Relaxed structures from a DFT study of the etch step (*Ge)SiH3 → *GeH + SiH2(g) (SiH2 leaving; once the site has reacted with 2 H2) on Si0.5Ge0.5(100)-(2×1), with one H on each dimer atom

They can include metastable forms, forms that only their symmetry keeps from distorting, and reference structures, such as a clean host or a free molecule. Many lattices were held, and may come from another functional. Learned potentials proposed many of the starting structures, and made any amorphous part.

A slab (28 Ge, 28 H and 28 Si atoms), relaxed in r2SCAN+rVV10 with the first 32 atoms held:
84
Lattice="11.0667 0 0 0 11.0667 0 0 0 25" pbc="T T F"
H 3.598 0.842 6.015
H 9.121 0.841 6.005
H 4.704 1.916 6.021
H 10.257 1.954 6.036
H 0.807 3.582 6.037
H 6.372 3.599 6.016
H 1.93 4.685 6.029
H 7.483 4.721 6.046
H 9.133 6.326 6.044
H 3.584 6.371 6
H 4.724 7.489 6.036
H 10.237 7.505 6.044
H 0.831 9.102 6.049
H 6.342 9.119 6.042
H 1.928 10.234 6.016
H 7.467 10.225 6.018
Ge 2.767 0 6.959
Ge 8.3 0 6.959
Si 0 2.767 6.959
Ge 5.533 2.767 6.959
Ge 2.767 5.533 6.959
Si 8.3 5.533 6.959
Si 0 8.3 6.959
Si 5.533 8.3 6.959
Si 1.383 1.383 8.343
Ge 6.917 1.383 8.343
Si 4.15 4.15 8.343
Ge 9.683 4.15 8.343
Si 1.383 6.917 8.343
Si 6.917 6.917 8.343
Ge 4.15 9.683 8.343
Ge 9.683 9.683 8.343
Ge 0 0.038 9.745
Si 2.717 2.811 9.672
Si 0.055 5.51 9.706
Ge 5.561 5.524 9.748
Ge 2.744 8.28 9.745
Si 8.252 8.297 9.692
Si 5.55 11.046 9.716
Ge 8.323 2.763 9.796
Ge 4.121 1.395 10.978
Ge 9.674 6.903 10.996
Si 1.349 4.113 11.141
Si 6.996 4.202 11.149
Si 1.39 9.714 11.064
Si 9.705 1.382 11.184
Ge 4.144 6.902 11.21
Ge 6.896 9.658 11.175
Ge 5.531 2.789 12.367
Ge 11.015 8.359 12.371
Si 2.777 11.057 12.357
Si 0.013 2.706 12.544
Si 8.377 5.592 12.493
Ge 8.333 0.015 12.609
Ge 2.71 5.484 12.619
Si 5.509 8.283 12.629
Si 1.456 1.279 13.809
Si 4.075 9.763 13.835
Ge 6.789 1.407 13.918
Ge 9.666 4.113 13.923
Si 6.959 6.866 13.881
Ge 1.319 7.068 13.871
Si 9.754 9.662 13.916
Ge 4.21 4.074 13.96
H 0.26 6.396 14.759
Si 4.98 0.427 15.109
Ge 3.256 2.157 15.15
Ge 7.717 3.271 15.149
Si 6.051 5.07 15.125
Ge 2.261 8.905 15.137
Si 0.498 10.615 15.08
Ge 8.342 8.263 15.247
H 1.401 4.549 15.64
Si 11.015 4.359 15.878
H 7.439 9.169 16.114
H 9.177 7.398 16.212
H 5.342 0.021 16.498
H 10.851 3.009 16.493
H 5.716 5.461 16.526
H 0.16 11.042 16.469
H 2.827 2.475 16.599
H 8.111 2.936 16.606
H 2.66 8.528 16.58
H 10.513 5.375 16.837

A slab (28 Ge, 28 H and 28 Si atoms), relaxed in r2SCAN+rVV10 with the first 32 atoms held:
84
Lattice="11.0667 0 0 0 11.0667 0 0 0 25" pbc="T T F"
H 3.598 0.842 6.015
H 9.121 0.841 6.005
H 4.704 1.916 6.021
H 10.257 1.954 6.036
H 0.807 3.582 6.037
H 6.372 3.599 6.016
H 1.93 4.685 6.029
H 7.483 4.721 6.046
H 9.133 6.326 6.044
H 3.584 6.371 6
H 4.724 7.489 6.036
H 10.237 7.505 6.044
H 0.831 9.102 6.049
H 6.342 9.119 6.042
H 1.928 10.234 6.016
H 7.467 10.225 6.018
Ge 2.767 0 6.959
Ge 8.3 0 6.959
Si 0 2.767 6.959
Ge 5.533 2.767 6.959
Ge 2.767 5.533 6.959
Si 8.3 5.533 6.959
Si 0 8.3 6.959
Si 5.533 8.3 6.959
Si 1.383 1.383 8.343
Ge 6.917 1.383 8.343
Si 4.15 4.15 8.343
Ge 9.683 4.15 8.343
Si 1.383 6.917 8.343
Si 6.917 6.917 8.343
Ge 4.15 9.683 8.343
Ge 9.683 9.683 8.343
Si 2.72 2.816 9.672
Si 0.056 5.513 9.706
Ge 5.538 5.531 9.707
Si 8.262 8.306 9.693
Si 5.551 11.047 9.716
Ge 0.013 0.013 9.783
Ge 8.33 2.752 9.789
Ge 2.732 8.285 9.75
Ge 4.104 1.379 10.976
Ge 9.664 6.891 10.997
Si 1.379 4.144 11.142
Si 6.92 4.172 11.067
Si 1.361 9.638 11.147
Si 9.732 1.407 11.205
Ge 4.174 6.929 11.18
Ge 6.915 9.676 11.175
Ge 5.531 2.765 12.362
Si 8.247 5.574 12.361
Si 2.755 11.058 12.359
Ge 11.003 8.224 12.515
Ge 8.367 0.022 12.62
Si 0.044 2.763 12.561
Ge 2.774 5.521 12.595
Si 5.516 8.311 12.616
Si 1.462 1.302 13.826
Ge 9.566 4.187 13.777
Si 6.944 6.867 13.845
Si 4.117 9.82 13.816
Ge 6.85 1.452 13.934
Ge 4.233 4.08 13.941
Ge 1.41 6.962 14.035
Si 9.756 9.652 13.957
H 10.324 5.254 14.599
Si 5.026 0.47 15.106
Ge 3.277 2.178 15.148
Si 6.055 5.091 15.123
Ge 2.325 8.95 15.118
Si 0.521 10.618 15.086
Ge 7.768 3.337 15.177
Ge 8.314 8.252 15.247
H 1.009 4.167 15.712
Si 1.097 5.622 15.99
H 7.367 9.123 16.103
H 9.13 7.38 16.22
H 5.365 0.039 16.493
H 5.699 5.5 16.514
H 0.198 11.034 16.482
H 2.866 2.51 16.599
H 8.21 2.991 16.616
H 2.731 8.639 16.577
H 2.371 5.854 16.731
H 11.034 6.043 16.856

A slab (28 Ge, 28 H and 28 Si atoms), relaxed in r2SCAN+rVV10 with the first 32 atoms held:
84
Lattice="11.0667 0 0 0 11.0667 0 0 0 25" pbc="T T F"
H 3.598 0.842 6.015
H 9.121 0.841 6.005
H 4.704 1.916 6.021
H 10.257 1.954 6.036
H 0.807 3.582 6.037
H 6.372 3.599 6.016
H 1.93 4.685 6.029
H 7.483 4.721 6.046
H 9.133 6.326 6.044
H 3.584 6.371 6
H 4.724 7.489 6.036
H 10.237 7.505 6.044
H 0.831 9.102 6.049
H 6.342 9.119 6.042
H 1.928 10.234 6.016
H 7.467 10.225 6.018
Ge 2.767 0 6.959
Ge 8.3 0 6.959
Si 0 2.767 6.959
Ge 5.533 2.767 6.959
Ge 2.767 5.533 6.959
Si 8.3 5.533 6.959
Si 0 8.3 6.959
Si 5.533 8.3 6.959
Si 1.383 1.383 8.343
Ge 6.917 1.383 8.343
Si 4.15 4.15 8.343
Ge 9.683 4.15 8.343
Si 1.383 6.917 8.343
Si 6.917 6.917 8.343
Ge 4.15 9.683 8.343
Ge 9.683 9.683 8.343
Si 2.72 2.816 9.672
Si 0.056 5.513 9.706
Ge 5.538 5.532 9.707
Si 8.262 8.305 9.693
Si 5.55 11.048 9.716
Ge 0.016 0.011 9.786
Ge 8.331 2.752 9.79
Ge 2.734 8.285 9.751
Ge 4.104 1.381 10.977
Ge 9.665 6.893 10.998
Si 1.378 4.144 11.14
Si 6.921 4.174 11.067
Si 9.732 1.405 11.207
Ge 4.171 6.927 11.181
Si 1.364 9.637 11.151
Ge 6.914 9.676 11.175
Ge 5.53 2.769 12.363
Si 8.247 5.578 12.361
Si 2.755 11.061 12.361
Ge 11.001 8.226 12.519
Ge 8.364 0.021 12.622
Si 0.045 2.763 12.561
Ge 2.772 5.518 12.596
Si 5.512 8.312 12.615
Si 1.461 1.304 13.827
Ge 9.568 4.19 13.774
Si 6.944 6.872 13.844
Si 4.116 9.822 13.818
Ge 6.85 1.455 13.934
Ge 4.232 4.081 13.944
Ge 1.411 6.963 14.037
Si 9.755 9.654 13.963
H 10.33 5.253 14.599
Si 5.027 0.472 15.107
Si 6.055 5.094 15.122
Ge 2.324 8.953 15.121
Si 0.52 10.623 15.09
Ge 3.277 2.178 15.15
Ge 7.771 3.341 15.176
Ge 8.3 8.265 15.252
H 1.009 4.184 15.754
Si 1.085 5.645 16.006
H 7.337 9.147 16.078
H 9.095 7.401 16.25
H 5.367 0.042 16.493
H 5.701 5.504 16.512
H 0.195 11.047 16.484
H 2.865 2.507 16.602
H 8.216 2.996 16.614
H 2.73 8.644 16.581
H 2.343 5.899 16.766
H 11.005 6.078 16.841

A slab (28 Ge, 26 H and 27 Si atoms), relaxed in r2SCAN+rVV10 with the first 32 atoms held:
81
Lattice="11.0667 0 0 0 11.0667 0 0 0 25" pbc="T T F"
H 3.598 0.842 6.015
H 9.121 0.841 6.006
H 4.704 1.916 6.021
H 10.257 1.954 6.036
H 0.807 3.582 6.037
H 6.372 3.599 6.017
H 1.93 4.685 6.029
H 7.483 4.721 6.046
H 9.133 6.326 6.044
H 3.584 6.371 6
H 4.724 7.488 6.036
H 10.237 7.505 6.044
H 0.831 9.102 6.049
H 6.342 9.119 6.042
H 1.928 10.234 6.017
H 7.467 10.225 6.018
Ge 2.767 0 6.959
Ge 8.3 0 6.959
Si 0 2.767 6.959
Ge 5.533 2.767 6.959
Ge 2.767 5.533 6.959
Si 8.3 5.533 6.959
Si 0 8.3 6.959
Si 5.533 8.3 6.959
Si 1.383 1.383 8.343
Ge 6.917 1.383 8.343
Si 4.15 4.15 8.343
Ge 9.683 4.15 8.343
Si 1.383 6.917 8.343
Si 6.917 6.917 8.343
Ge 4.15 9.683 8.343
Ge 9.683 9.683 8.343
Si 2.719 2.813 9.673
Si 0.055 5.511 9.706
Ge 5.55 5.527 9.727
Ge 2.74 8.281 9.749
Si 8.258 8.3 9.693
Si 5.551 11.045 9.717
Ge 0.006 0.025 9.764
Ge 8.327 2.755 9.793
Ge 4.113 1.387 10.979
Ge 9.668 6.895 10.996
Si 1.363 4.127 11.142
Si 6.954 4.185 11.104
Si 1.373 9.675 11.103
Si 9.717 1.391 11.199
Ge 4.163 6.915 11.198
Ge 6.907 9.665 11.177
Ge 5.533 2.774 12.369
Si 8.309 5.573 12.421
Ge 11.015 8.288 12.439
Si 2.767 11.054 12.355
Ge 8.35 0.012 12.623
Si 0.031 2.73 12.554
Ge 2.749 5.495 12.606
Si 5.519 8.298 12.63
Si 1.459 1.284 13.814
Ge 9.598 4.128 13.843
Si 4.101 9.799 13.829
Ge 6.82 1.428 13.936
Si 6.959 6.86 13.866
Ge 1.396 7.035 13.938
Si 9.762 9.649 13.941
Ge 4.226 4.077 13.951
H 10.435 4.978 14.817
H 0.566 6.258 14.967
Si 4.996 0.459 15.115
Ge 3.254 2.178 15.147
Si 6.057 5.076 15.13
Ge 2.308 8.93 15.134
Si 0.516 10.611 15.086
Ge 7.744 3.295 15.181
Ge 8.379 8.207 15.252
H 9.254 7.291 16.133
H 7.497 9.045 16.203
H 5.339 0.037 16.504
H 5.707 5.48 16.523
H 0.185 11.036 16.478
H 2.817 2.518 16.59
H 8.164 2.95 16.627
H 2.709 8.576 16.584

A slab (28 Ge, 26 H and 27 Si atoms), relaxed in r2SCAN+rVV10 with the first 32 atoms held:
81
Lattice="11.0667 0 0 0 11.0667 0 0 0 25" pbc="T T F"
H 3.598 0.842 6.015
H 9.121 0.841 6.006
H 4.704 1.916 6.021
H 10.257 1.954 6.036
H 0.807 3.582 6.037
H 6.372 3.599 6.017
H 1.93 4.685 6.029
H 7.483 4.721 6.046
H 9.133 6.326 6.044
H 3.584 6.371 6
H 4.724 7.488 6.036
H 10.237 7.505 6.044
H 0.831 9.102 6.049
H 6.342 9.119 6.042
H 1.928 10.234 6.017
H 7.467 10.225 6.018
Ge 2.767 0 6.959
Ge 8.3 0 6.959
Si 0 2.767 6.959
Ge 5.533 2.767 6.959
Ge 2.767 5.533 6.959
Si 8.3 5.533 6.959
Si 0 8.3 6.959
Si 5.533 8.3 6.959
Si 1.383 1.383 8.343
Ge 6.917 1.383 8.343
Si 4.15 4.15 8.343
Ge 9.683 4.15 8.343
Si 1.383 6.917 8.343
Si 6.917 6.917 8.343
Ge 4.15 9.683 8.343
Ge 9.683 9.683 8.343
Si 2.719 2.814 9.673
Si 0.055 5.512 9.707
Ge 5.549 5.527 9.724
Ge 2.739 8.282 9.748
Si 8.259 8.3 9.694
Si 5.551 11.045 9.716
Ge 0.007 0.025 9.765
Ge 8.327 2.755 9.791
Ge 4.112 1.385 10.977
Ge 9.669 6.896 10.999
Si 1.365 4.13 11.142
Si 6.952 4.184 11.099
Si 1.372 9.673 11.105
Si 9.718 1.394 11.197
Ge 4.165 6.918 11.195
Ge 6.908 9.665 11.176
Ge 5.531 2.776 12.364
Si 8.308 5.569 12.417
Ge 11.014 8.288 12.445
Si 2.767 11.054 12.356
Ge 8.35 0.016 12.619
Si 0.033 2.732 12.553
Ge 2.75 5.503 12.605
Si 5.52 8.298 12.629
Si 1.461 1.287 13.812
Ge 9.599 4.131 13.841
Si 4.103 9.801 13.829
Ge 6.82 1.433 13.93
Ge 4.227 4.081 13.947
Si 6.962 6.859 13.862
Ge 1.398 7.038 13.944
Si 9.76 9.655 13.94
H 10.43 4.995 14.807
H 0.575 6.256 14.975
Si 4.998 0.464 15.112
Ge 3.255 2.183 15.144
Si 6.06 5.077 15.128
Ge 2.31 8.937 15.138
Si 0.516 10.616 15.086
Ge 7.747 3.297 15.177
Ge 8.366 8.222 15.249
H 9.227 7.325 16.163
H 7.46 9.072 16.168
H 5.342 0.043 16.501
H 5.707 5.481 16.521
H 0.185 11.044 16.476
H 2.817 2.525 16.586
H 8.166 2.948 16.622
H 2.712 8.59 16.588

A slab (28 Ge, 26 H and 27 Si atoms), relaxed in r2SCAN+rVV10 with the first 32 atoms held:
81
Lattice="11.0667 0 0 0 11.0667 0 0 0 25" pbc="T T F"
H 3.598 0.842 6.015
H 9.121 0.841 6.005
H 4.704 1.916 6.021
H 10.257 1.954 6.036
H 0.807 3.582 6.037
H 6.372 3.599 6.016
H 1.93 4.685 6.029
H 7.483 4.721 6.046
H 9.133 6.326 6.044
H 3.584 6.371 6
H 4.724 7.489 6.036
H 10.237 7.505 6.044
H 0.831 9.102 6.049
H 6.342 9.119 6.042
H 1.928 10.234 6.016
H 7.467 10.225 6.018
Ge 2.767 0 6.959
Ge 8.3 0 6.959
Si 0 2.767 6.959
Ge 5.533 2.767 6.959
Ge 2.767 5.533 6.959
Si 8.3 5.533 6.959
Si 0 8.3 6.959
Si 5.533 8.3 6.959
Si 1.383 1.383 8.343
Ge 6.917 1.383 8.343
Si 4.15 4.15 8.343
Ge 9.683 4.15 8.343
Si 1.383 6.917 8.343
Si 6.917 6.917 8.343
Ge 4.15 9.683 8.343
Ge 9.683 9.683 8.343
Si 2.719 2.814 9.672
Si 0.055 5.512 9.706
Ge 5.548 5.529 9.725
Ge 2.739 8.282 9.748
Si 8.258 8.301 9.692
Si 5.551 11.046 9.716
Ge 0.006 0.026 9.763
Ge 8.327 2.756 9.791
Ge 4.112 1.386 10.976
Ge 9.668 6.895 10.996
Si 1.364 4.128 11.141
Si 6.953 4.187 11.1
Si 1.372 9.675 11.103
Si 9.716 1.392 11.197
Ge 4.162 6.916 11.197
Ge 6.906 9.664 11.175
Ge 5.531 2.777 12.363
Si 8.308 5.573 12.418
Ge 11.014 8.289 12.44
Si 2.767 11.054 12.354
Ge 8.348 0.014 12.618
Si 0.031 2.73 12.552
Ge 2.749 5.496 12.606
Si 5.518 8.298 12.628
Si 1.461 1.286 13.811
Ge 9.597 4.129 13.839
Si 4.101 9.799 13.827
Ge 6.817 1.43 13.928
Ge 4.228 4.079 13.949
Si 6.961 6.862 13.864
Ge 1.396 7.036 13.938
Si 9.761 9.654 13.937
H 10.433 4.984 14.808
H 0.568 6.259 14.969
Si 4.996 0.461 15.11
Ge 3.255 2.181 15.144
Si 6.06 5.078 15.127
Ge 2.307 8.933 15.135
Si 0.516 10.614 15.084
Ge 7.744 3.295 15.173
Ge 8.373 8.218 15.25
H 9.242 7.309 16.143
H 7.482 9.062 16.189
H 5.342 0.04 16.499
H 5.709 5.48 16.52
H 0.183 11.04 16.474
H 2.819 2.521 16.587
H 8.164 2.947 16.618
H 2.709 8.579 16.583
